Relaxed structures from a DFT study of these cases:
- a single Pt adatom on bare TiN(100)
- a 2-atom Pt cluster on bare TiN(100)
- a 3-atom Pt cluster on bare TiN(100)
- a 4-atom Pt cluster on bare TiN(100)
- a 5-atom Pt cluster on bare TiN(100)
- a 6-atom Pt cluster on bare TiN(100)

They can include metastable forms and reference structures, such as a clean host or a free molecule. Learned potentials proposed many of the starting structures, and made any amorphous part.

A slab (N52Pt4Ti52), relaxed in r2SCAN+rVV10 with the first 52 atoms held:
108
Lattice="10.77 0 0 0 10.77 0 0 0 24.9" pbc="T T F"
N 0 0 2
Ti 2.071 0.414 2
N 4.142 0.828 2
Ti 6.214 1.243 2
N 8.285 1.657 2
Ti 10.356 2.071 2
N 1.657 2.485 2
Ti 3.728 2.9 2
N 5.799 3.314 2
Ti 7.87 3.728 2
N 9.942 4.142 2
Ti 1.243 4.556 2
N 3.314 4.971 2
Ti 5.385 5.385 2
N 7.456 5.799 2
Ti 9.527 6.214 2
N 0.828 6.628 2
Ti 2.9 7.042 2
N 4.971 7.456 2
Ti 7.042 7.87 2
N 9.113 8.285 2
Ti 0.414 8.699 2
N 2.485 9.113 2
Ti 4.556 9.527 2
N 6.628 9.942 2
Ti 8.699 10.356 2
Ti 0 0 4.112
N 2.071 0.414 4.112
Ti 4.142 0.828 4.112
N 6.214 1.243 4.112
Ti 8.285 1.657 4.112
N 10.356 2.071 4.112
Ti 1.657 2.485 4.112
N 3.728 2.9 4.112
Ti 5.799 3.314 4.112
N 7.87 3.728 4.112
Ti 9.942 4.142 4.112
N 1.243 4.556 4.112
Ti 3.314 4.971 4.112
N 5.385 5.385 4.112
Ti 7.456 5.799 4.112
N 9.527 6.214 4.112
Ti 0.828 6.628 4.112
N 2.9 7.042 4.112
Ti 4.971 7.456 4.112
N 7.042 7.87 4.112
Ti 9.113 8.285 4.112
N 0.414 8.699 4.112
Ti 2.485 9.113 4.112
N 4.556 9.527 4.112
Ti 6.628 9.942 4.112
N 8.699 10.356 4.112
N 0.001 0.002 6.248
Ti 2.077 0.439 6.22
Ti 6.216 1.235 6.173
Ti 10.36 2.066 6.225
Ti 3.723 2.906 6.185
Ti 7.865 3.707 6.226
Ti 1.25 4.535 6.219
Ti 5.37 5.373 6.236
Ti 9.521 6.21 6.232
N 0.827 6.628 6.242
Ti 2.908 7.033 6.234
Ti 7.037 7.878 6.234
N 9.113 8.287 6.247
Ti 0.418 8.709 6.232
N 2.491 9.119 6.249
Ti 4.569 9.533 6.229
Ti 8.687 10.369 6.235
N 4.139 0.821 6.259
N 8.292 1.653 6.275
N 1.65 2.485 6.28
N 5.803 3.319 6.257
N 9.941 4.139 6.253
N 3.305 4.975 6.287
N 7.452 5.795 6.261
N 4.972 7.457 6.26
N 6.632 9.94 6.277
N 6.195 1.26 8.119
N 3.732 2.883 8.121
Ti 0.01 0.007 8.246
Ti 9.944 4.13 8.247
Ti 0.816 6.646 8.235
Ti 9.114 8.284 8.243
Ti 2.49 9.131 8.243
N 1.208 4.586 8.339
N 5.429 5.463 8.329
Ti 7.479 5.793 8.267
Ti 4.978 7.484 8.27
N 8.752 10.325 8.344
N 2.081 0.419 8.39
Ti 4.149 0.846 8.369
Ti 8.262 1.642 8.413
N 10.355 2.067 8.387
Ti 5.806 3.231 8.396
N 7.87 3.709 8.369
Ti 3.24 4.932 8.435
N 9.529 6.214 8.399
N 2.886 7.036 8.374
N 7.047 7.888 8.387
N 0.422 8.703 8.387
N 4.559 9.542 8.402
Ti 6.621 9.98 8.417
Ti 1.696 2.476 8.454
Pt 5.04 4.771 10.244
Pt 7.115 0.629 10.514
Pt 5.021 2.064 10.615
Pt 2.744 3.35 10.615

A slab (N52Pt4Ti52), relaxed in r2SCAN+rVV10 with the first 52 atoms held:
108
Lattice="10.77 0 0 0 10.77 0 0 0 24.9" pbc="T T F"
N 0 0 2
Ti 2.071 0.414 2
N 4.142 0.828 2
Ti 6.214 1.243 2
N 8.285 1.657 2
Ti 10.356 2.071 2
N 1.657 2.485 2
Ti 3.728 2.9 2
N 5.799 3.314 2
Ti 7.87 3.728 2
N 9.942 4.142 2
Ti 1.243 4.556 2
N 3.314 4.971 2
Ti 5.385 5.385 2
N 7.456 5.799 2
Ti 9.527 6.214 2
N 0.828 6.628 2
Ti 2.9 7.042 2
N 4.971 7.456 2
Ti 7.042 7.87 2
N 9.113 8.285 2
Ti 0.414 8.699 2
N 2.485 9.113 2
Ti 4.556 9.527 2
N 6.628 9.942 2
Ti 8.699 10.356 2
Ti 0 0 4.112
N 2.071 0.414 4.112
Ti 4.142 0.828 4.112
N 6.214 1.243 4.112
Ti 8.285 1.657 4.112
N 10.356 2.071 4.112
Ti 1.657 2.485 4.112
N 3.728 2.9 4.112
Ti 5.799 3.314 4.112
N 7.87 3.728 4.112
Ti 9.942 4.142 4.112
N 1.243 4.556 4.112
Ti 3.314 4.971 4.112
N 5.385 5.385 4.112
Ti 7.456 5.799 4.112
N 9.527 6.214 4.112
Ti 0.828 6.628 4.112
N 2.9 7.042 4.112
Ti 4.971 7.456 4.112
N 7.042 7.87 4.112
Ti 9.113 8.285 4.112
N 0.414 8.699 4.112
Ti 2.485 9.113 4.112
N 4.556 9.527 4.112
Ti 6.628 9.942 4.112
N 8.699 10.356 4.112
Ti 2.07 0.416 6.226
Ti 6.211 1.249 6.207
Ti 10.356 2.076 6.221
Ti 3.73 2.895 6.199
Ti 7.87 3.724 6.199
Ti 1.245 4.559 6.225
Ti 5.384 5.389 6.207
Ti 9.528 6.214 6.231
N 0.828 6.627 6.237
Ti 2.893 7.045 6.214
N 4.971 7.457 6.235
Ti 7.046 7.867 6.201
N 9.114 8.284 6.237
Ti 0.416 8.695 6.218
N 2.485 9.113 6.236
Ti 4.563 9.529 6.225
Ti 8.694 10.353 6.226
N 0 10.769 6.238
N 4.138 0.824 6.274
N 8.29 1.654 6.272
N 1.657 2.487 6.259
N 5.797 3.323 6.267
N 9.941 4.144 6.261
N 3.31 4.972 6.262
N 7.46 5.801 6.264
N 6.629 9.937 6.266
N 6.225 1.179 8.211
Ti 0.823 6.633 8.239
Ti 4.966 7.456 8.23
Ti 9.123 8.293 8.236
Ti 2.479 9.097 8.234
Ti 0.019 10.763 8.237
Ti 4.095 0.759 8.313
Ti 8.357 1.605 8.309
Ti 1.624 2.489 8.272
N 3.674 2.903 8.272
Ti 5.783 3.404 8.335
N 7.916 3.752 8.27
Ti 9.962 4.158 8.276
Ti 3.284 5.008 8.3
N 5.379 5.412 8.301
Ti 7.469 5.845 8.301
Ti 6.632 9.901 8.31
N 2.072 0.404 8.397
N 10.356 2.065 8.404
N 1.233 4.569 8.384
N 9.538 6.226 8.377
N 2.898 7.043 8.395
N 7.044 7.867 8.396
N 0.415 8.697 8.387
N 4.544 9.512 8.372
N 8.718 10.343 8.373
Pt 6.206 1.294 10.18
Pt 4.122 3.072 10.249
Pt 7.448 3.74 10.248
Pt 5.876 2.961 12.104

A slab (N52Pt4Ti52), relaxed in RPBE with the first 52 atoms held:
108
Lattice="10.77 0 0 0 10.77 0 0 0 24.9" pbc="T T F"
N 0 0 2
Ti 2.071 0.414 2
N 4.142 0.828 2
Ti 6.214 1.243 2
N 8.285 1.657 2
Ti 10.356 2.071 2
N 1.657 2.485 2
Ti 3.728 2.9 2
N 5.799 3.314 2
Ti 7.87 3.728 2
N 9.942 4.142 2
Ti 1.243 4.556 2
N 3.314 4.971 2
Ti 5.385 5.385 2
N 7.456 5.799 2
Ti 9.527 6.214 2
N 0.828 6.628 2
Ti 2.9 7.042 2
N 4.971 7.456 2
Ti 7.042 7.87 2
N 9.113 8.285 2
Ti 0.414 8.699 2
N 2.485 9.113 2
Ti 4.556 9.527 2
N 6.628 9.942 2
Ti 8.699 10.356 2
Ti 0 0 4.112
N 2.071 0.414 4.112
Ti 4.142 0.828 4.112
N 6.214 1.243 4.112
Ti 8.285 1.657 4.112
N 10.356 2.071 4.112
Ti 1.657 2.485 4.112
N 3.728 2.9 4.112
Ti 5.799 3.314 4.112
N 7.87 3.728 4.112
Ti 9.942 4.142 4.112
N 1.243 4.556 4.112
Ti 3.314 4.971 4.112
N 5.385 5.385 4.112
Ti 7.456 5.799 4.112
N 9.527 6.214 4.112
Ti 0.828 6.628 4.112
N 2.9 7.042 4.112
Ti 4.971 7.456 4.112
N 7.042 7.87 4.112
Ti 9.113 8.285 4.112
N 0.414 8.699 4.112
Ti 2.485 9.113 4.112
N 4.556 9.527 4.112
Ti 6.628 9.942 4.112
N 8.699 10.356 4.112
Ti 6.21 1.246 6.224
Ti 3.714 2.895 6.237
N 0.002 0.004 6.286
Ti 2.073 0.45 6.26
N 4.14 0.822 6.298
N 8.291 1.653 6.32
Ti 10.371 2.069 6.283
N 1.648 2.483 6.294
N 5.795 3.32 6.319
Ti 7.861 3.701 6.285
N 9.938 4.135 6.292
Ti 1.242 4.521 6.26
N 3.31 4.976 6.301
Ti 5.383 5.371 6.289
N 7.451 5.79 6.29
Ti 9.516 6.204 6.285
N 0.824 6.625 6.279
Ti 2.907 7.04 6.262
N 4.973 7.453 6.291
Ti 7.037 7.876 6.278
N 9.112 8.287 6.282
Ti 0.418 8.71 6.275
N 2.49 9.123 6.28
Ti 4.571 9.534 6.274
N 6.633 9.941 6.314
Ti 8.687 10.373 6.277
N 6.202 1.258 8.204
N 3.69 2.875 8.212
Ti 0.015 0.011 8.311
Ti 9.953 4.122 8.317
Ti 7.473 5.79 8.32
Ti 0.806 6.651 8.297
Ti 4.986 7.478 8.324
Ti 9.117 8.281 8.304
Ti 2.49 9.112 8.3
N 1.231 4.568 8.437
Ti 3.237 5 8.396
N 2.881 7.052 8.444
N 8.756 10.323 8.415
N 2.083 0.413 8.462
Ti 4.144 0.824 8.466
Ti 8.255 1.637 8.503
N 10.362 2.067 8.48
Ti 5.78 3.247 8.52
N 7.86 3.707 8.478
N 5.422 5.439 8.527
N 9.53 6.208 8.49
N 7.048 7.881 8.472
N 0.421 8.701 8.471
N 4.559 9.533 8.482
Ti 6.631 9.969 8.486
Ti 1.743 2.496 8.691
Pt 4.62 4.521 10.427
Pt 7.244 0.522 10.66
Pt 5.033 1.798 10.759
Pt 2.622 2.811 11.026

A slab (N52Pt4Ti52), relaxed in PBEsol with the first 52 atoms held:
108
Lattice="10.77 0 0 0 10.77 0 0 0 24.9" pbc="T T F"
N 0 0 2
Ti 2.071 0.414 2
N 4.142 0.828 2
Ti 6.214 1.243 2
N 8.285 1.657 2
Ti 10.356 2.071 2
N 1.657 2.485 2
Ti 3.728 2.9 2
N 5.799 3.314 2
Ti 7.87 3.728 2
N 9.942 4.142 2
Ti 1.243 4.556 2
N 3.314 4.971 2
Ti 5.385 5.385 2
N 7.456 5.799 2
Ti 9.527 6.214 2
N 0.828 6.628 2
Ti 2.9 7.042 2
N 4.971 7.456 2
Ti 7.042 7.87 2
N 9.113 8.285 2
Ti 0.414 8.699 2
N 2.485 9.113 2
Ti 4.556 9.527 2
N 6.628 9.942 2
Ti 8.699 10.356 2
Ti 0 0 4.112
N 2.071 0.414 4.112
Ti 4.142 0.828 4.112
N 6.214 1.243 4.112
Ti 8.285 1.657 4.112
N 10.356 2.071 4.112
Ti 1.657 2.485 4.112
N 3.728 2.9 4.112
Ti 5.799 3.314 4.112
N 7.87 3.728 4.112
Ti 9.942 4.142 4.112
N 1.243 4.556 4.112
Ti 3.314 4.971 4.112
N 5.385 5.385 4.112
Ti 7.456 5.799 4.112
N 9.527 6.214 4.112
Ti 0.828 6.628 4.112
N 2.9 7.042 4.112
Ti 4.971 7.456 4.112
N 7.042 7.87 4.112
Ti 9.113 8.285 4.112
N 0.414 8.699 4.112
Ti 2.485 9.113 4.112
N 4.556 9.527 4.112
Ti 6.628 9.942 4.112
N 8.699 10.356 4.112
N 0 0.001 6.226
Ti 2.071 0.432 6.2
N 4.138 0.823 6.235
Ti 6.222 1.232 6.154
Ti 10.358 2.066 6.202
Ti 3.724 2.911 6.166
N 5.804 3.317 6.234
Ti 7.868 3.709 6.205
N 9.943 4.14 6.229
Ti 1.249 4.542 6.201
Ti 5.37 5.375 6.227
N 7.453 5.796 6.241
Ti 9.523 6.213 6.209
N 0.827 6.629 6.221
Ti 2.907 7.033 6.212
N 4.972 7.458 6.24
Ti 7.039 7.88 6.213
N 9.112 8.288 6.226
Ti 0.416 8.708 6.209
N 2.49 9.118 6.225
Ti 4.568 9.53 6.206
Ti 8.689 10.367 6.218
N 8.292 1.653 6.254
N 1.652 2.486 6.262
N 3.305 4.974 6.267
N 6.632 9.941 6.257
N 6.188 1.258 8.107
N 3.737 2.873 8.11
Ti 0.01 0.003 8.21
Ti 9.947 4.134 8.208
Ti 7.488 5.798 8.229
Ti 0.814 6.647 8.199
Ti 4.974 7.497 8.232
Ti 9.115 8.289 8.206
Ti 2.488 9.132 8.203
Ti 4.144 0.845 8.29
Ti 5.815 3.221 8.329
N 7.878 3.713 8.333
N 1.207 4.588 8.321
N 5.432 5.472 8.295
N 2.885 7.04 8.342
N 8.752 10.324 8.325
N 2.078 0.417 8.359
Ti 8.278 1.649 8.353
N 10.356 2.069 8.355
Ti 1.688 2.47 8.359
Ti 3.231 4.942 8.376
N 9.53 6.216 8.366
N 7.049 7.89 8.354
N 0.422 8.704 8.354
N 4.557 9.54 8.37
Ti 6.618 9.975 8.354
Pt 5.072 4.789 10.162
Pt 7.132 0.657 10.443
Pt 5.077 2.126 10.579
Pt 2.802 3.403 10.552

A slab (N52Pt4Ti52), relaxed in RPBE with the first 52 atoms held:
108
Lattice="10.77 0 0 0 10.77 0 0 0 24.9" pbc="T T F"
N 0 0 2
Ti 2.071 0.414 2
N 4.142 0.828 2
Ti 6.214 1.243 2
N 8.285 1.657 2
Ti 10.356 2.071 2
N 1.657 2.485 2
Ti 3.728 2.9 2
N 5.799 3.314 2
Ti 7.87 3.728 2
N 9.942 4.142 2
Ti 1.243 4.556 2
N 3.314 4.971 2
Ti 5.385 5.385 2
N 7.456 5.799 2
Ti 9.527 6.214 2
N 0.828 6.628 2
Ti 2.9 7.042 2
N 4.971 7.456 2
Ti 7.042 7.87 2
N 9.113 8.285 2
Ti 0.414 8.699 2
N 2.485 9.113 2
Ti 4.556 9.527 2
N 6.628 9.942 2
Ti 8.699 10.356 2
Ti 0 0 4.112
N 2.071 0.414 4.112
Ti 4.142 0.828 4.112
N 6.214 1.243 4.112
Ti 8.285 1.657 4.112
N 10.356 2.071 4.112
Ti 1.657 2.485 4.112
N 3.728 2.9 4.112
Ti 5.799 3.314 4.112
N 7.87 3.728 4.112
Ti 9.942 4.142 4.112
N 1.243 4.556 4.112
Ti 3.314 4.971 4.112
N 5.385 5.385 4.112
Ti 7.456 5.799 4.112
N 9.527 6.214 4.112
Ti 0.828 6.628 4.112
N 2.9 7.042 4.112
Ti 4.971 7.456 4.112
N 7.042 7.87 4.112
Ti 9.113 8.285 4.112
N 0.414 8.699 4.112
Ti 2.485 9.113 4.112
N 4.556 9.527 4.112
Ti 6.628 9.942 4.112
N 8.699 10.356 4.112
Ti 6.211 1.249 6.249
Ti 3.731 2.897 6.239
Ti 7.869 3.725 6.239
Ti 7.046 7.868 6.239
N 0 -0.001 6.275
Ti 2.07 0.416 6.271
N 4.14 0.826 6.315
N 8.288 1.655 6.313
Ti 10.356 2.076 6.266
N 1.659 2.488 6.298
N 5.798 3.321 6.319
N 9.94 4.144 6.299
Ti 1.245 4.559 6.272
N 3.31 4.971 6.301
Ti 5.384 5.386 6.253
N 7.46 5.799 6.302
Ti 9.528 6.214 6.277
N 0.827 6.628 6.274
Ti 2.893 7.044 6.256
N 4.97 7.457 6.271
N 9.115 8.284 6.273
Ti 0.416 8.696 6.262
N 2.485 9.113 6.271
Ti 4.561 9.529 6.27
N 6.629 9.939 6.305
Ti 8.696 10.353 6.272
N 6.224 1.188 8.3
Ti 1.625 2.489 8.34
Ti 9.964 4.16 8.343
Ti 0.824 6.635 8.304
Ti 4.965 7.459 8.292
Ti 9.124 8.292 8.301
Ti 2.478 9.097 8.299
Ti 0.018 10.762 8.302
Ti 4.096 0.759 8.383
Ti 8.355 1.606 8.379
N 3.681 2.905 8.372
Ti 5.785 3.393 8.435
N 7.91 3.75 8.367
Ti 3.283 5.011 8.366
N 5.379 5.412 8.38
Ti 7.469 5.848 8.366
Ti 6.634 9.898 8.375
N 2.07 0.404 8.483
N 10.358 2.065 8.492
N 1.233 4.57 8.472
N 9.539 6.227 8.463
N 2.898 7.045 8.484
N 7.044 7.868 8.486
N 0.415 8.697 8.475
N 4.543 9.511 8.457
N 8.718 10.341 8.458
Pt 6.208 1.267 10.303
Pt 4.099 3.077 10.389
Pt 7.468 3.749 10.385
Pt 5.885 2.929 12.282

A slab (N52Pt4Ti52), relaxed in PBEsol with the first 52 atoms held:
108
Lattice="10.77 0 0 0 10.77 0 0 0 24.9" pbc="T T F"
N 0 0 2
Ti 2.071 0.414 2
N 4.142 0.828 2
Ti 6.214 1.243 2
N 8.285 1.657 2
Ti 10.356 2.071 2
N 1.657 2.485 2
Ti 3.728 2.9 2
N 5.799 3.314 2
Ti 7.87 3.728 2
N 9.942 4.142 2
Ti 1.243 4.556 2
N 3.314 4.971 2
Ti 5.385 5.385 2
N 7.456 5.799 2
Ti 9.527 6.214 2
N 0.828 6.628 2
Ti 2.9 7.042 2
N 4.971 7.456 2
Ti 7.042 7.87 2
N 9.113 8.285 2
Ti 0.414 8.699 2
N 2.485 9.113 2
Ti 4.556 9.527 2
N 6.628 9.942 2
Ti 8.699 10.356 2
Ti 0 0 4.112
N 2.071 0.414 4.112
Ti 4.142 0.828 4.112
N 6.214 1.243 4.112
Ti 8.285 1.657 4.112
N 10.356 2.071 4.112
Ti 1.657 2.485 4.112
N 3.728 2.9 4.112
Ti 5.799 3.314 4.112
N 7.87 3.728 4.112
Ti 9.942 4.142 4.112
N 1.243 4.556 4.112
Ti 3.314 4.971 4.112
N 5.385 5.385 4.112
Ti 7.456 5.799 4.112
N 9.527 6.214 4.112
Ti 0.828 6.628 4.112
N 2.9 7.042 4.112
Ti 4.971 7.456 4.112
N 7.042 7.87 4.112
Ti 9.113 8.285 4.112
N 0.414 8.699 4.112
Ti 2.485 9.113 4.112
N 4.556 9.527 4.112
Ti 6.628 9.942 4.112
N 8.699 10.356 4.112
Ti 2.068 0.416 6.204
Ti 6.211 1.249 6.194
Ti 10.357 2.076 6.201
N 1.657 2.488 6.237
Ti 3.729 2.894 6.187
N 5.797 3.324 6.247
Ti 7.872 3.724 6.187
N 9.941 4.144 6.24
Ti 1.244 4.559 6.205
N 3.31 4.972 6.24
Ti 5.385 5.391 6.187
N 7.46 5.799 6.242
Ti 9.528 6.214 6.209
N 0.827 6.627 6.217
Ti 2.892 7.045 6.193
N 4.97 7.458 6.215
Ti 7.046 7.867 6.182
N 9.115 8.284 6.216
Ti 0.416 8.695 6.197
N 2.485 9.113 6.215
Ti 4.562 9.528 6.203
N 6.629 9.937 6.243
Ti 8.695 10.352 6.204
N 0 10.768 6.217
N 4.138 0.823 6.252
N 8.29 1.653 6.251
N 6.227 1.17 8.183
Ti 1.622 2.488 8.233
N 3.673 2.906 8.249
N 7.917 3.754 8.249
Ti 9.967 4.159 8.236
Ti 0.823 6.633 8.201
Ti 4.966 7.457 8.193
Ti 9.123 8.292 8.199
Ti 2.478 9.096 8.196
Ti 0.018 10.761 8.199
Ti 4.091 0.753 8.269
Ti 8.362 1.602 8.266
Ti 5.782 3.411 8.286
Ti 3.282 5.013 8.255
N 5.378 5.416 8.279
Ti 7.47 5.849 8.257
N 9.54 6.226 8.346
N 4.543 9.511 8.343
Ti 6.634 9.895 8.261
N 8.719 10.34 8.344
N 2.068 0.402 8.361
N 10.358 2.064 8.37
N 1.234 4.57 8.354
N 2.896 7.046 8.361
N 7.045 7.866 8.362
N 0.415 8.696 8.354
Pt 6.204 1.311 10.133
Pt 4.116 3.059 10.203
Pt 7.455 3.73 10.205
Pt 5.87 2.97 12.05

A slab (N52Pt5Ti52), relaxed in r2SCAN+rVV10 with the first 52 atoms held:
109
Lattice="10.77 0 0 0 10.77 0 0 0 24.9" pbc="T T F"
N 0 0 2
Ti 2.071 0.414 2
N 4.142 0.828 2
Ti 6.214 1.243 2
N 8.285 1.657 2
Ti 10.356 2.071 2
N 1.657 2.485 2
Ti 3.728 2.9 2
N 5.799 3.314 2
Ti 7.87 3.728 2
N 9.942 4.142 2
Ti 1.243 4.556 2
N 3.314 4.971 2
Ti 5.385 5.385 2
N 7.456 5.799 2
Ti 9.527 6.214 2
N 0.828 6.628 2
Ti 2.9 7.042 2
N 4.971 7.456 2
Ti 7.042 7.87 2
N 9.113 8.285 2
Ti 0.414 8.699 2
N 2.485 9.113 2
Ti 4.556 9.527 2
N 6.628 9.942 2
Ti 8.699 10.356 2
Ti 0 0 4.112
N 2.071 0.414 4.112
Ti 4.142 0.828 4.112
N 6.214 1.243 4.112
Ti 8.285 1.657 4.112
N 10.356 2.071 4.112
Ti 1.657 2.485 4.112
N 3.728 2.9 4.112
Ti 5.799 3.314 4.112
N 7.87 3.728 4.112
Ti 9.942 4.142 4.112
N 1.243 4.556 4.112
Ti 3.314 4.971 4.112
N 5.385 5.385 4.112
Ti 7.456 5.799 4.112
N 9.527 6.214 4.112
Ti 0.828 6.628 4.112
N 2.9 7.042 4.112
Ti 4.971 7.456 4.112
N 7.042 7.87 4.112
Ti 9.113 8.285 4.112
N 0.414 8.699 4.112
Ti 2.485 9.113 4.112
N 4.556 9.527 4.112
Ti 6.628 9.942 4.112
N 8.699 10.356 4.112
Ti 2.097 0.425 6.226
Ti 6.199 1.241 6.225
Ti 10.363 2.072 6.247
Ti 3.731 2.862 6.211
Ti 7.867 3.688 6.231
Ti 1.252 4.535 6.237
Ti 5.391 5.36 6.221
N 7.459 5.794 6.249
Ti 9.532 6.206 6.243
N 0.832 6.627 6.25
Ti 2.896 7.071 6.226
Ti 7.036 7.889 6.223
N 9.116 8.291 6.249
Ti 0.434 8.711 6.241
Ti 4.544 9.564 6.212
Ti 8.673 10.384 6.222
N 10.767 0.003 6.264
N 4.139 0.829 6.252
N 8.286 1.655 6.274
N 1.656 2.486 6.273
N 5.8 3.314 6.269
N 9.943 4.137 6.255
N 3.316 4.974 6.257
N 4.971 7.455 6.254
N 2.484 9.118 6.273
N 6.627 9.939 6.268
N 2.057 0.411 8.235
N 6.191 1.239 8.18
N 3.726 2.919 8.203
Ti 7.454 5.791 8.238
Ti 0.834 6.65 8.248
Ti 4.978 7.448 8.25
Ti 9.1 8.28 8.239
N 4.566 9.511 8.2
Ti 10.756 0.005 8.257
Ti 9.961 4.128 8.256
Ti 3.318 4.981 8.252
N 10.363 2.07 8.388
N 7.868 3.744 8.35
N 1.249 4.555 8.378
N 5.388 5.387 8.371
N 9.532 6.214 8.387
N 2.906 7.046 8.375
N 7.046 7.868 8.369
N 0.42 8.702 8.39
N 8.704 10.341 8.352
Ti 8.249 1.648 8.525
Ti 1.715 2.482 8.513
Ti 5.778 3.311 8.459
Ti 2.527 9.139 8.499
Ti 6.608 9.936 8.458
Ti 4.16 0.83 8.784
Pt 2.653 1.89 10.716
Pt 5.168 2.446 10.693
Pt 3.186 10.038 10.712
Pt 5.72 10.495 10.693
Pt 7.568 1.515 10.841

A slab (N52Pt5Ti52), relaxed in r2SCAN+rVV10 with the first 52 atoms held:
109
Lattice="10.77 0 0 0 10.77 0 0 0 24.9" pbc="T T F"
N 0 0 2
Ti 2.071 0.414 2
N 4.142 0.828 2
Ti 6.214 1.243 2
N 8.285 1.657 2
Ti 10.356 2.071 2
N 1.657 2.485 2
Ti 3.728 2.9 2
N 5.799 3.314 2
Ti 7.87 3.728 2
N 9.942 4.142 2
Ti 1.243 4.556 2
N 3.314 4.971 2
Ti 5.385 5.385 2
N 7.456 5.799 2
Ti 9.527 6.214 2
N 0.828 6.628 2
Ti 2.9 7.042 2
N 4.971 7.456 2
Ti 7.042 7.87 2
N 9.113 8.285 2
Ti 0.414 8.699 2
N 2.485 9.113 2
Ti 4.556 9.527 2
N 6.628 9.942 2
Ti 8.699 10.356 2
Ti 0 0 4.112
N 2.071 0.414 4.112
Ti 4.142 0.828 4.112
N 6.214 1.243 4.112
Ti 8.285 1.657 4.112
N 10.356 2.071 4.112
Ti 1.657 2.485 4.112
N 3.728 2.9 4.112
Ti 5.799 3.314 4.112
N 7.87 3.728 4.112
Ti 9.942 4.142 4.112
N 1.243 4.556 4.112
Ti 3.314 4.971 4.112
N 5.385 5.385 4.112
Ti 7.456 5.799 4.112
N 9.527 6.214 4.112
Ti 0.828 6.628 4.112
N 2.9 7.042 4.112
Ti 4.971 7.456 4.112
N 7.042 7.87 4.112
Ti 9.113 8.285 4.112
N 0.414 8.699 4.112
Ti 2.485 9.113 4.112
N 4.556 9.527 4.112
Ti 6.628 9.942 4.112
N 8.699 10.356 4.112
Ti 2.079 0.404 6.226
Ti 6.218 1.245 6.189
Ti 10.344 2.059 6.226
Ti 3.755 2.889 6.22
Ti 7.856 3.72 6.205
N 9.94 4.144 6.245
Ti 1.254 4.555 6.238
Ti 5.374 5.382 6.232
Ti 9.526 6.218 6.228
N 0.831 6.628 6.246
Ti 2.913 7.053 6.232
Ti 7.021 7.883 6.224
Ti 0.423 8.701 6.235
Ti 4.552 9.525 6.171
Ti 8.687 10.366 6.227
N 4.135 0.834 6.262
N 8.291 1.662 6.287
N 1.658 2.481 6.257
N 5.803 3.322 6.288
N 3.314 4.969 6.263
N 7.452 5.802 6.251
N 4.967 7.452 6.278
N 9.11 8.287 6.256
N 2.485 9.107 6.278
N 6.635 9.94 6.264
N 0.002 10.767 6.264
N 6.212 1.25 8.13
N 4.581 9.562 8.121
Ti 9.945 4.152 8.239
Ti 7.442 5.808 8.243
Ti 0.822 6.626 8.245
Ti 1.638 2.485 8.261
N 3.655 2.925 8.309
Ti 3.316 4.981 8.277
Ti 9.104 8.262 8.26
N 8.76 10.3 8.32
Ti 0.022 10.752 8.277
N 2.079 0.398 8.381
Ti 4.158 0.777 8.412
Ti 8.269 1.707 8.435
N 10.347 2.08 8.372
N 7.885 3.757 8.35
N 1.232 4.552 8.387
N 5.391 5.393 8.37
N 9.527 6.212 8.396
N 2.867 6.994 8.356
Ti 4.963 7.49 8.421
N 7.028 7.873 8.374
N 0.429 8.692 8.39
Ti 2.519 9.111 8.42
Ti 6.568 9.949 8.415
Ti 5.861 3.289 8.463
Pt 4.262 2.539 10.274
Pt 8.123 10.738 10.275
Pt 3.962 8.625 10.508
Pt 5.347 10.75 10.665
Pt 6.79 2.152 10.807
